Relaxed structures from a DFT study of the aqueous cleavage of the Si-Si bond of Si(GeH3)2(OH)-SiH3 (a cluster model of SiGe) by HF2⁻; 3 further explicit waters

They can include metastable forms and fragments. Learned potentials proposed many of the starting structures.

The reactants' complex (2 F, 2 Ge, 17 H, 4 O and 2 Si atoms, charge -1, singlet), relaxed in B3LYP-D4 in a continuum of water:
27
pbc="F F F"
O -0.018 -0.057 0.19
Si 0.631 0.354 -1.297
Ge -1.075 1.27 -2.712
Ge 1.584 -1.573 -2.36
Si 2.291 1.952 -0.858
F -0.861 -0.436 4.004
F -2.463 -1.732 3.012
O -2.124 -1.63 0.368
O 1.33 -1.09 2.452
O -0.788 1.708 2.264
H -0.823 -0.658 0.217
H -2.217 0.251 -2.917
H -1.686 2.55 -2.101
H -0.498 1.627 -4.098
H 2.685 -2.211 -1.484
H 0.507 -2.648 -2.625
H 2.215 -1.187 -3.715
H 1.711 3.154 -0.2
H 2.922 2.37 -2.138
H 3.346 1.394 0.03
H -1.691 -1.106 3.508
H -2.907 -1.208 -0.019
H -2.308 -1.679 1.339
H 0.615 -0.892 3.093
H 0.97 -0.745 1.609
H -0.507 1.197 1.477
H -0.837 1.023 2.963

The products' complex (2 F, 2 Ge, 17 H, 4 O and 2 Si atoms, charge -1, singlet), relaxed in B3LYP-D4 in a continuum of water:
27
pbc="F F F"
O 1.485 -0.308 1.74
Si 1.249 0.411 0.218
Ge 1.811 2.728 -0.082
Ge 0.437 -0.96 -1.583
Si -2.277 2.292 -1.419
F 2.878 -0.041 -0.213
F -0.42 0.861 0.703
O 1.787 -3.042 1.583
O -0.979 -3.486 1.177
O -2.289 -0.989 1.325
H -1.642 -0.292 1.08
H 0.767 3.736 0.459
H 2.001 3.071 -1.582
H 3.16 3.084 0.596
H 0.816 -0.342 -2.954
H -1.091 -1.195 -1.63
H 1.101 -2.362 -1.57
H -2.143 3.183 -0.243
H -2.919 1.016 -1.026
H -0.951 2.037 -2.026
H 0.724 -0.206 2.331
H -3.138 2.966 -2.427
H 2.239 -3.218 0.744
H -0.019 -3.325 1.306
H -1.398 -2.599 1.223
H -2.951 -0.961 0.617
H 1.763 -2.058 1.65

An intermediate (2 F, 2 Ge, 17 H, 4 O and 2 Si atoms, charge -1, singlet), relaxed in B3LYP-D4 in a continuum of water:
27
pbc="F F F"
O 0.842 -0.187 -0.159
Si -0.748 -0.348 -1.177
Ge 0.048 1.183 -2.846
Ge -2.075 0.521 0.63
Si -0.435 -2.67 -1.35
F -2.229 -0.581 -2.199
F 2.849 -0.928 -1.223
O 1.322 2.299 0.95
O 0.795 1.164 3.406
O 0.948 -1.348 2.293
H 1.024 0.73 0.163
H 1.296 2 -2.426
H -1.037 2.214 -3.252
H 0.433 0.452 -4.159
H -1.925 -0.309 1.93
H -1.684 1.97 1.015
H -3.59 0.554 0.308
H -0.204 -3.069 -2.769
H -1.667 -3.387 -0.911
H 0.695 -3.222 -0.552
H 1.972 -0.601 -0.756
H 0.564 2.852 0.706
H 1.118 1.986 1.866
H 0.814 0.226 3.086
H -0.132 1.327 3.635
H 0.887 -1.001 1.364
H 0.117 -1.827 2.431

An intermediate (2 F, 2 Ge, 17 H, 4 O and 2 Si atoms, charge -1, singlet), relaxed in B3LYP-D4 in a continuum of water:
27
pbc="F F F"
O -0.432 -1.452 0.304
Si -0.067 -0.874 1.797
Ge -1.712 0.747 2.441
Ge 2.262 -0.314 1.988
Si 0.45 2.429 -0.623
F -0.282 -2.132 2.841
F 0.688 -0.943 -3.569
O -2.574 -0.782 -1.238
O -0.95 0.597 -2.835
O 1.487 -2.046 -1.36
H 0.312 -1.703 -0.335
H -2.86 0.055 3.21
H -1.086 1.805 3.37
H -2.307 1.456 1.212
H 3.026 -1.492 2.636
H 2.459 0.929 2.877
H 2.887 -0.04 0.606
H 0.584 1.773 0.744
H -0.187 3.731 -0.152
H 1.884 2.932 -0.742
H -1.86 -1.096 -0.63
H -2.947 -1.585 -1.633
H -0.173 -0.133 -3.193
H -0.477 1.238 -2.135
H -1.619 0.077 -2.295
H 1.229 -1.625 -2.228
H 2.265 -1.552 -1.057
